Relaxed structures from a DFT study of SF6 adsorbed on AlN(0001), with NH2 on three in four of the top Al atoms and NH3 on the rest

They can include metastable forms and reference structures, such as a clean host or a free molecule. Learned potentials proposed many of the starting structures, and made any amorphous part.

A slab (Al48F6H36N60S), relaxed in r2SCAN+rVV10 with the first 57 atoms held:
151
Lattice="10.7517 0 0 -5.3759 9.3113 0 0 0 33" pbc="T T F"
H 1.787 0.009 5
H -0.886 1.552 5
H 1.786 3.095 5
H 7.163 3.113 5
H 4.49 4.656 5
H 1.787 6.216 5
H 7.163 6.199 5
H -0.885 7.759 5
H 1.787 9.303 5
N 7.169 0.002 6.022
N 4.48 1.552 6.023
N 9.854 1.552 6.022
N 1.793 3.106 6.022
N 7.169 3.103 6.022
N -0.896 4.656 6.023
N 4.478 4.656 6.022
N -3.583 6.209 6.023
N 1.793 6.206 6.022
N -0.897 7.76 6.023
N 4.48 7.759 6.023
N -3.583 9.31 6.023
Al 3.621 0.063 6.587
Al 0.896 1.552 6.617
Al 6.199 1.552 6.587
Al 3.62 3.041 6.587
Al -1.755 3.167 6.587
Al 0.823 4.656 6.587
Al 6.272 4.656 6.617
Al -1.755 6.144 6.587
Al 3.62 6.271 6.587
Al 0.896 7.76 6.617
Al 6.199 7.759 6.587
Al 3.621 9.248 6.587
N 3.584 0 8.482
N 8.96 0 8.482
N 0.896 1.552 8.482
N 6.272 1.552 8.482
N -1.792 3.104 8.482
N 3.584 3.104 8.482
N 0.896 4.656 8.482
N 6.272 4.656 8.482
N -1.792 6.207 8.482
N 3.584 6.207 8.482
N -4.48 7.759 8.482
N 0.896 7.759 8.482
Al 1.792 0 9.07
Al 7.168 0 9.07
Al -0.896 1.552 9.07
Al 4.48 1.552 9.07
Al 1.792 3.104 9.07
Al 7.168 3.104 9.07
Al -0.896 4.656 9.07
Al 4.48 4.656 9.07
Al -3.584 6.207 9.07
Al 1.792 6.207 9.07
Al -0.896 7.759 9.07
Al 4.48 7.759 9.07
N 1.79 0.007 10.945
N 7.163 6.203 10.946
N -0.889 7.756 10.945
N -0.892 1.549 10.952
N 4.481 1.554 10.958
N 1.786 3.103 10.951
N 7.17 3.109 10.951
N -0.894 4.654 10.958
N 4.484 4.652 10.951
N 1.794 6.212 10.952
N 4.478 7.759 10.958
N 1.788 9.309 10.951
Al 8.954 0.003 11.568
Al 0.896 1.553 11.582
Al 6.28 1.556 11.565
Al 3.575 3.108 11.565
Al 8.961 3.097 11.567
Al 0.903 4.661 11.567
Al 6.271 4.654 11.583
Al -1.798 6.211 11.553
Al 3.586 6.199 11.568
Al -4.473 7.762 11.553
Al 0.898 7.759 11.582
Al -1.793 9.303 11.551
N 6.277 1.563 13.448
N 3.564 3.1 13.449
N -1.804 6.211 13.428
N -4.469 7.768 13.429
N -1.79 9.296 13.424
N 0.897 1.553 13.461
N -1.782 3.095 13.452
N 0.902 4.675 13.453
N 6.271 4.654 13.462
N 3.599 6.193 13.453
N 0.898 7.759 13.462
N 3.573 9.307 13.452
Al 4.475 1.544 13.957
Al -0.899 4.664 13.97
Al 4.49 7.758 13.971
Al 1.803 0.004 14.064
Al 7.155 0.005 14.09
Al 9.86 1.538 14.089
Al 1.769 3.111 14.085
Al 7.18 3.112 14.089
Al 4.486 4.631 14.086
Al 1.81 6.225 14.086
Al 7.16 6.213 14.064
Al -0.896 7.749 14.063
N 1.881 0.102 15.926
N 7.005 0.055 15.934
N 9.891 1.382 15.933
N 4.426 1.467 15.88
N 1.582 3.162 15.929
N 7.297 3.217 15.933
N 4.534 4.438 15.93
N -0.94 4.748 15.902
N 7.038 6.23 15.925
N 1.952 6.362 15.929
N -0.852 7.636 15.925
N 4.585 7.752 15.902
H 1.029 0.565 16.242
H 5.214 0.884 16.189
H 3.523 1.028 16.16
H 4.525 2.417 16.247
H -1.839 4.355 16.211
H 7.065 5.261 16.242
H -0.873 5.752 16.176
H 5.42 7.189 16.175
H -0.026 8.143 16.243
H 4.696 8.725 16.212
H -0.164 4.191 16.271
H 3.714 7.359 16.272
H 7.175 0.916 16.432
H 9.055 1.101 16.423
H 7.953 2.633 16.427
H 1.792 4.029 16.402
H 3.681 4.179 16.404
H 2.601 5.745 16.397
H -2.93 6.661 16.402
H -1.617 8.102 16.398
H -3.514 8.521 16.404
H -0.352 2.076 16.465
H 1.893 2.39 16.502
H 6.439 3.313 16.462
H 5.05 5.089 16.507
H 1.13 6.477 16.506
H 1.972 8.576 16.465
F 4.417 0.196 18.713
F 5.686 2.027 18.697
F 3.466 2.211 18.757
S 4.545 1.466 19.632
F 5.625 0.727 20.504
F 4.676 2.738 20.548
F 3.407 0.91 20.563

A slab (Al48F6H36N60S), relaxed in r2SCAN+rVV10 with the first 57 atoms held:
151
Lattice="10.7517 0 0 -5.3759 9.3113 0 0 0 33" pbc="T T F"
H 1.787 0.009 5
H -0.886 1.552 5
H 1.786 3.095 5
H 7.163 3.113 5
H 4.49 4.656 5
H 1.787 6.216 5
H 7.163 6.199 5
H -0.885 7.759 5
H 1.787 9.303 5
N 7.169 0.002 6.022
N 4.48 1.552 6.023
N 9.854 1.552 6.022
N 1.793 3.106 6.022
N 7.169 3.103 6.022
N -0.896 4.656 6.023
N 4.478 4.656 6.022
N -3.583 6.209 6.023
N 1.793 6.206 6.022
N -0.897 7.76 6.023
N 4.48 7.759 6.023
N -3.583 9.31 6.023
Al 3.621 0.063 6.587
Al 0.896 1.552 6.617
Al 6.199 1.552 6.587
Al 3.62 3.041 6.587
Al -1.755 3.167 6.587
Al 0.823 4.656 6.587
Al 6.272 4.656 6.617
Al -1.755 6.144 6.587
Al 3.62 6.271 6.587
Al 0.896 7.76 6.617
Al 6.199 7.759 6.587
Al 3.621 9.248 6.587
N 3.584 0 8.482
N 8.96 0 8.482
N 0.896 1.552 8.482
N 6.272 1.552 8.482
N -1.792 3.104 8.482
N 3.584 3.104 8.482
N 0.896 4.656 8.482
N 6.272 4.656 8.482
N -1.792 6.207 8.482
N 3.584 6.207 8.482
N -4.48 7.759 8.482
N 0.896 7.759 8.482
Al 1.792 0 9.07
Al 7.168 0 9.07
Al -0.896 1.552 9.07
Al 4.48 1.552 9.07
Al 1.792 3.104 9.07
Al 7.168 3.104 9.07
Al -0.896 4.656 9.07
Al 4.48 4.656 9.07
Al -3.584 6.207 9.07
Al 1.792 6.207 9.07
Al -0.896 7.759 9.07
Al 4.48 7.759 9.07
N 1.79 0.007 10.945
N 7.162 6.203 10.946
N -0.889 7.756 10.945
N -0.892 1.548 10.952
N 4.48 1.554 10.958
N 1.786 3.103 10.951
N 7.169 3.108 10.951
N -0.894 4.654 10.958
N 4.484 4.652 10.951
N 1.794 6.212 10.951
N 4.478 7.758 10.958
N 1.788 9.309 10.951
Al 8.954 0.003 11.567
Al 0.895 1.553 11.583
Al 6.279 1.555 11.565
Al 3.575 3.108 11.565
Al 8.96 3.096 11.567
Al 0.903 4.661 11.567
Al 6.271 4.654 11.583
Al -1.798 6.211 11.553
Al 3.586 6.199 11.568
Al -4.473 7.762 11.553
Al 0.898 7.759 11.582
Al -1.793 9.303 11.551
N 6.277 1.563 13.448
N 3.564 3.1 13.449
N -1.805 6.211 13.428
N -4.47 7.768 13.428
N -1.79 9.296 13.425
N 0.896 1.553 13.462
N -1.783 3.095 13.452
N 0.902 4.675 13.453
N 6.27 4.654 13.462
N 3.598 6.192 13.453
N 0.898 7.759 13.461
N 3.573 9.307 13.452
Al 4.474 1.543 13.959
Al -0.9 4.664 13.97
Al 4.49 7.757 13.971
Al 1.802 0.004 14.064
Al 7.155 0.005 14.089
Al 9.859 1.538 14.089
Al 1.769 3.11 14.085
Al 7.179 3.112 14.089
Al 4.486 4.63 14.087
Al 1.81 6.225 14.086
Al 7.16 6.213 14.064
Al -0.897 7.748 14.063
N 1.88 0.102 15.926
N 7.006 0.054 15.934
N 9.89 1.382 15.933
N 4.426 1.465 15.882
N 1.581 3.162 15.929
N 7.296 3.217 15.933
N 4.534 4.437 15.93
N -0.941 4.748 15.901
N 7.038 6.229 15.925
N 1.952 6.362 15.928
N -0.853 7.635 15.924
N 4.585 7.752 15.902
H 1.029 0.565 16.242
H 5.214 0.881 16.19
H 3.523 1.025 16.162
H -1.839 4.354 16.211
H 7.064 5.261 16.241
H -0.874 5.752 16.174
H 5.419 7.188 16.174
H -0.027 8.14 16.242
H 4.697 8.726 16.211
H 4.524 2.414 16.253
H -0.164 4.191 16.269
H 3.714 7.361 16.271
H 7.173 0.915 16.432
H 9.054 1.098 16.423
H 7.953 2.632 16.426
H 1.792 4.03 16.401
H 3.682 4.178 16.406
H 2.602 5.746 16.396
H -2.931 6.661 16.402
H -1.618 8.101 16.397
H -3.515 8.52 16.404
H -0.355 2.076 16.467
H 1.891 2.39 16.503
H 6.439 3.31 16.462
H 5.051 5.087 16.507
H 1.13 6.477 16.506
H 1.972 8.575 16.465
F 4.555 0.086 18.718
F 5.79 1.94 18.703
F 3.567 2.082 18.789
S 4.669 1.351 19.646
F 5.773 0.626 20.501
F 3.552 0.766 20.585
F 4.786 2.619 20.571

A slab (Al48F6H36N60S), relaxed in r2SCAN+rVV10 with the first 57 atoms held:
151
Lattice="10.7517 0 0 -5.3759 9.3113 0 0 0 33" pbc="T T F"
H 1.787 0.009 5
H -0.886 1.552 5
H 1.786 3.095 5
H 7.163 3.113 5
H 4.49 4.656 5
H 1.787 6.216 5
H 7.163 6.199 5
H -0.885 7.759 5
H 1.787 9.303 5
N 7.169 0.002 6.022
N 4.48 1.552 6.023
N 9.854 1.552 6.022
N 1.793 3.106 6.022
N 7.169 3.103 6.022
N -0.896 4.656 6.023
N 4.478 4.656 6.022
N -3.583 6.209 6.023
N 1.793 6.206 6.022
N -0.897 7.76 6.023
N 4.48 7.759 6.023
N -3.583 9.31 6.023
Al 3.621 0.063 6.587
Al 0.896 1.552 6.617
Al 6.199 1.552 6.587
Al 3.62 3.041 6.587
Al -1.755 3.167 6.587
Al 0.823 4.656 6.587
Al 6.272 4.656 6.617
Al -1.755 6.144 6.587
Al 3.62 6.271 6.587
Al 0.896 7.76 6.617
Al 6.199 7.759 6.587
Al 3.621 9.248 6.587
N 3.584 0 8.482
N 8.96 0 8.482
N 0.896 1.552 8.482
N 6.272 1.552 8.482
N -1.792 3.104 8.482
N 3.584 3.104 8.482
N 0.896 4.656 8.482
N 6.272 4.656 8.482
N -1.792 6.207 8.482
N 3.584 6.207 8.482
N -4.48 7.759 8.482
N 0.896 7.759 8.482
Al 1.792 0 9.07
Al 7.168 0 9.07
Al -0.896 1.552 9.07
Al 4.48 1.552 9.07
Al 1.792 3.104 9.07
Al 7.168 3.104 9.07
Al -0.896 4.656 9.07
Al 4.48 4.656 9.07
Al -3.584 6.207 9.07
Al 1.792 6.207 9.07
Al -0.896 7.759 9.07
Al 4.48 7.759 9.07
N 1.791 0.007 10.945
N 7.162 6.203 10.946
N -0.89 7.757 10.946
N -0.892 1.549 10.951
N 4.48 1.554 10.958
N 1.787 3.103 10.951
N 7.168 3.108 10.951
N -0.894 4.654 10.958
N 4.483 4.651 10.951
N 1.794 6.212 10.951
N 4.478 7.759 10.958
N 1.787 9.31 10.951
Al 8.953 0.003 11.565
Al 0.896 1.554 11.581
Al 6.277 1.556 11.567
Al 3.576 3.107 11.567
Al 8.96 3.097 11.566
Al 0.903 4.661 11.567
Al 6.271 4.654 11.583
Al -1.798 6.212 11.553
Al 3.585 6.199 11.566
Al -4.473 7.763 11.552
Al 0.897 7.759 11.582
Al -1.793 9.304 11.553
N -1.805 6.212 13.428
N -4.47 7.768 13.427
N -1.79 9.298 13.428
N 3.572 9.308 13.449
N 0.897 1.554 13.46
N 6.274 1.564 13.451
N -1.784 3.096 13.45
N 3.564 3.099 13.453
N 0.902 4.675 13.453
N 6.271 4.654 13.462
N 3.597 6.192 13.451
N 0.897 7.758 13.461
Al 4.474 1.544 13.97
Al -0.9 4.665 13.97
Al 4.489 7.758 13.966
Al 1.801 0.004 14.064
Al 7.154 0.005 14.087
Al 9.859 1.538 14.084
Al 1.768 3.11 14.086
Al 7.179 3.112 14.09
Al 4.486 4.632 14.085
Al 1.81 6.225 14.085
Al 7.159 6.214 14.064
Al -0.897 7.749 14.064
N 1.873 0.1 15.926
N 7.004 0.055 15.93
N 9.888 1.38 15.926
N 4.42 1.465 15.902
N 1.578 3.165 15.928
N 7.295 3.217 15.935
N 4.534 4.442 15.928
N -0.941 4.747 15.902
N 7.038 6.231 15.925
N 1.952 6.361 15.928
N -0.851 7.635 15.925
N 4.583 7.752 15.894
H 1.019 0.56 16.24
H 5.208 0.881 16.212
H 3.516 1.025 16.175
H -1.84 4.356 16.211
H 7.063 5.263 16.241
H -0.872 5.751 16.176
H 5.418 7.193 16.171
H -0.025 8.142 16.24
H 4.691 8.727 16.204
H 4.517 2.415 16.272
H -0.166 4.189 16.269
H 3.713 7.359 16.263
H 7.174 0.918 16.424
H 9.045 1.102 16.405
H 7.95 2.635 16.434
H 1.788 4.033 16.399
H 3.677 4.188 16.399
H 2.601 5.75 16.402
H -2.93 6.661 16.401
H -1.615 8.098 16.402
H -3.521 8.518 16.403
H -0.363 2.076 16.463
H 1.882 2.392 16.506
H 6.437 3.318 16.462
H 5.045 5.098 16.504
H 1.131 6.485 16.507
H 1.977 8.581 16.463
F 3 7.987 18.727
F 4.926 9.103 18.815
F 8.369 0.901 18.852
S 3.632 9.049 19.707
F 4.264 7.888 20.559
F 2.335 8.996 20.596
F 9.634 0.801 20.682

A slab (Al48F6H36N60S), relaxed in r2SCAN+rVV10 with the first 57 atoms held:
151
Lattice="10.7517 0 0 -5.3759 9.3113 0 0 0 33" pbc="T T F"
H 1.787 0.009 5
H -0.886 1.552 5
H 1.786 3.095 5
H 7.163 3.113 5
H 4.49 4.656 5
H 1.787 6.216 5
H 7.163 6.199 5
H -0.885 7.759 5
H 1.787 9.303 5
N 7.169 0.002 6.022
N 4.48 1.552 6.023
N 9.854 1.552 6.022
N 1.793 3.106 6.022
N 7.169 3.103 6.022
N -0.896 4.656 6.023
N 4.478 4.656 6.022
N -3.583 6.209 6.023
N 1.793 6.206 6.022
N -0.897 7.76 6.023
N 4.48 7.759 6.023
N -3.583 9.31 6.023
Al 3.621 0.063 6.587
Al 0.896 1.552 6.617
Al 6.199 1.552 6.587
Al 3.62 3.041 6.587
Al -1.755 3.167 6.587
Al 0.823 4.656 6.587
Al 6.272 4.656 6.617
Al -1.755 6.144 6.587
Al 3.62 6.271 6.587
Al 0.896 7.76 6.617
Al 6.199 7.759 6.587
Al 3.621 9.248 6.587
N 3.584 0 8.482
N 8.96 0 8.482
N 0.896 1.552 8.482
N 6.272 1.552 8.482
N -1.792 3.104 8.482
N 3.584 3.104 8.482
N 0.896 4.656 8.482
N 6.272 4.656 8.482
N -1.792 6.207 8.482
N 3.584 6.207 8.482
N -4.48 7.759 8.482
N 0.896 7.759 8.482
Al 1.792 0 9.07
Al 7.168 0 9.07
Al -0.896 1.552 9.07
Al 4.48 1.552 9.07
Al 1.792 3.104 9.07
Al 7.168 3.104 9.07
Al -0.896 4.656 9.07
Al 4.48 4.656 9.07
Al -3.584 6.207 9.07
Al 1.792 6.207 9.07
Al -0.896 7.759 9.07
Al 4.48 7.759 9.07
N 1.791 0.007 10.946
N 7.163 6.203 10.946
N -0.89 7.757 10.945
N -0.892 1.549 10.951
N 4.48 1.554 10.958
N 1.787 3.103 10.951
N 7.169 3.109 10.952
N -0.895 4.654 10.958
N 4.483 4.651 10.951
N 1.794 6.212 10.951
N 4.478 7.759 10.958
N 1.788 9.31 10.951
Al 8.954 0.004 11.566
Al 0.895 1.554 11.582
Al 6.277 1.556 11.566
Al 3.576 3.107 11.567
Al 8.96 3.097 11.567
Al 0.902 4.661 11.566
Al 6.271 4.654 11.583
Al -1.798 6.212 11.553
Al 3.585 6.199 11.566
Al -4.473 7.763 11.552
Al 0.897 7.759 11.582
Al -1.792 9.304 11.553
N -1.804 6.212 13.428
N -4.469 7.768 13.427
N -1.789 9.298 13.428
N 0.896 1.554 13.461
N 6.274 1.565 13.45
N -1.783 3.095 13.452
N 3.564 3.1 13.453
N 0.901 4.675 13.451
N 6.27 4.655 13.462
N 3.598 6.193 13.451
N 0.897 7.759 13.46
N 3.572 9.309 13.451
Al 4.474 1.544 13.97
Al -0.9 4.665 13.97
Al 4.49 7.759 13.966
Al 1.802 0.004 14.064
Al 7.154 0.006 14.087
Al 9.858 1.538 14.09
Al 1.768 3.111 14.086
Al 7.178 3.113 14.089
Al 4.486 4.632 14.086
Al 1.81 6.225 14.082
Al 7.159 6.214 14.064
Al -0.897 7.749 14.065
N 7.002 0.048 15.93
N 1.876 0.101 15.925
N 9.888 1.381 15.934
N 4.423 1.467 15.901
N 1.577 3.165 15.928
N 7.298 3.216 15.933
N 4.533 4.443 15.93
N -0.941 4.747 15.902
N 7.038 6.229 15.925
N 1.95 6.361 15.924
N -0.851 7.634 15.926
N 4.585 7.748 15.895
H 1.023 0.562 16.24
H 5.212 0.885 16.209
H 3.52 1.024 16.175
H -1.839 4.354 16.212
H 7.064 5.26 16.24
H -0.872 5.751 16.176
H 5.42 7.185 16.169
H -0.026 8.142 16.243
H 4.694 8.72 16.211
H 4.518 2.417 16.27
H -0.165 4.189 16.268
H 3.715 7.354 16.263
H 7.188 0.898 16.441
H 9.055 1.091 16.424
H 7.955 2.627 16.42
H 1.789 4.033 16.4
H 3.677 4.191 16.403
H 2.6 5.749 16.395
H -2.931 6.659 16.402
H -1.617 8.096 16.402
H -3.518 8.519 16.402
H 1.967 8.557 16.444
H -0.36 2.075 16.47
H 1.884 2.392 16.504
H 6.441 3.307 16.464
H 5.049 5.096 16.506
H 1.128 6.476 16.501
F 3.402 8.775 18.682
F 3.555 6.554 18.791
F 1.566 7.545 18.948
S 2.935 7.675 19.711
F 4.306 7.806 20.47
F 2.319 8.794 20.628
F 2.47 6.575 20.735
